Relaxed crystal structures

Bi28Mo2O47 (P1), relaxed in r2SCAN+U:
{"group": "P1", "cell": {"a": 8.752, "b": 8.803, "c": 17.278, "alpha": 89.61, "beta": 89.91, "gamma": 89.99}, "sites": [["Bi", "1a", 0, 0, 0], ["Bi", "1a", -0.0055, 0.0032, 0.6598], ["Bi", "1a", 0.0915, 0.3036, 0.1591], ["Bi", "1a", 0.0896, 0.3085, 0.4979], ["Bi", "1a", 0.1337, 0.3226, 0.8328], ["Bi", "1a", 0.1881, 0.6061, 0.6762], ["Bi", "1a", 0.2094, 0.5986, 0.9889], ["Bi", "1a", 0.2528, 0.8886, 0.8304], ["Bi", "1a", 0.3025, 0.9072, 0.5019], ["Bi", "1a", 0.304, 0.907, 0.1608], ["Bi", "1a", 0.4018, 0.2112, -0.0008], ["Bi", "1a", 0.3914, 0.2174, 0.6584], ["Bi", "1a", 0.4092, 0.1651, 0.335], ["Bi", "1a", 0.4802, 0.5508, 0.8275], ["Bi", "1a", 0.4952, 0.5033, 0.4996], ["Bi", "1a", 0.4974, 0.4977, 0.1578], ["Bi", "1a", 0.5875, 0.8086, 0.6586], ["Bi", "1a", 0.5968, 0.8042, -0.0016], ["Bi", "1a", 0.6349, 0.8216, 0.3327], ["Bi", "1a", 0.6898, 0.1022, 0.1766], ["Bi", "1a", 0.6997, 0.0988, 0.4887], ["Bi", "1a", 0.7521, 0.3879, 0.3306], ["Bi", "1a", 0.7994, 0.4104, 0.6609], ["Bi", "1a", 0.8095, 0.4041, 0.002], ["Bi", "1a", 0.8961, 0.7112, 0.1607], ["Bi", "1a", 0.8964, 0.7146, 0.4991], ["Bi", "1a", 0.9106, 0.6664, 0.8362], ["Bi", "1a", 0.9782, 0.0486, 0.3293], ["Mo", "1a", 0.1957, 0.5958, 0.3156], ["Mo", "1a", 0.7266, 0.0878, 0.8196], ["O", "1a", 0.0251, 0.4883, 0.9116], ["O", "1a", 0.0164, 0.4842, 0.7539], ["O", "1a", 0.0123, 0.65, 0.348], ["O", "1a", 0.0749, 0.7882, 0.7541], ["O", "1a", 0.0756, 0.7927, 0.9084], ["O", "1a", 0.1214, 0.8617, 0.587], ["O", "1a", 0.121, 0.8628, 0.0769], ["O", "1a", 0.192, 0.1, 0.2084], ["O", "1a", 0.2037, 0.1136, 0.4534], ["O", "1a", 0.2029, 0.1017, 0.9525], ["O", "1a", 0.189, 0.1116, 0.7089], ["O", "1a", 0.1929, 0.6065, 0.2134], ["O", "1a", 0.2345, 0.4055, 0.3444], ["O", "1a", 0.2671, 0.3599, 0.5822], ["O", "1a", 0.2739, 0.3539, 0.0717], ["O", "1a", 0.3186, 0.4305, 0.7532], ["O", "1a", 0.3258, 0.4253, 0.911], ["O", "1a", 0.339, 0.7201, 0.3502], ["O", "1a", 0.3772, 0.7244, 0.9062], ["O", "1a", 0.3773, 0.7288, 0.7523], ["O", "1a", 0.4479, 0.6903, 0.5811], ["O", "1a", 0.4521, 0.6725, 0.0705], ["O", "1a", 0.442, 0.0302, 0.5768], ["O", "1a", 0.4471, 0.0366, 0.0885], ["O", "1a", 0.517, 0.9821, 0.2533], ["O", "1a", 0.5208, 0.9852, 0.4117], ["O", "1a", 0.5761, 0.2827, 0.2543], ["O", "1a", 0.5715, 0.2914, 0.409], ["O", "1a", 0.6203, 0.3562, 0.0833], ["O", "1a", 0.6136, 0.3669, 0.578], ["O", "1a", 0.7156, 0.8969, 0.8535], ["O", "1a", 0.6595, 0.124, 0.725], ["O", "1a", 0.6992, 0.6038, 0.4529], ["O", "1a", 0.6902, 0.6063, 0.7077], ["O", "1a", 0.6937, 0.6054, 0.2076], ["O", "1a", 0.7113, 0.6106, 0.9533], ["O", "1a", 0.7724, 0.8527, 0.0848], ["O", "1a", 0.7661, 0.8588, 0.5712], ["O", "1a", 0.8184, 0.9264, 0.411], ["O", "1a", 0.8159, 0.929, 0.2547], ["O", "1a", 0.8749, 0.2233, 0.4061], ["O", "1a", 0.8809, 0.2286, 0.2525], ["O", "1a", 0.8659, 0.214, 0.8576], ["O", "1a", 0.9451, 0.5258, 0.0799], ["O", "1a", 0.9527, 0.1873, 0.0809], ["O", "1a", 0.9496, 0.1811, 0.5725], ["O", "1a", 0.9424, 0.5374, 0.5881]]}
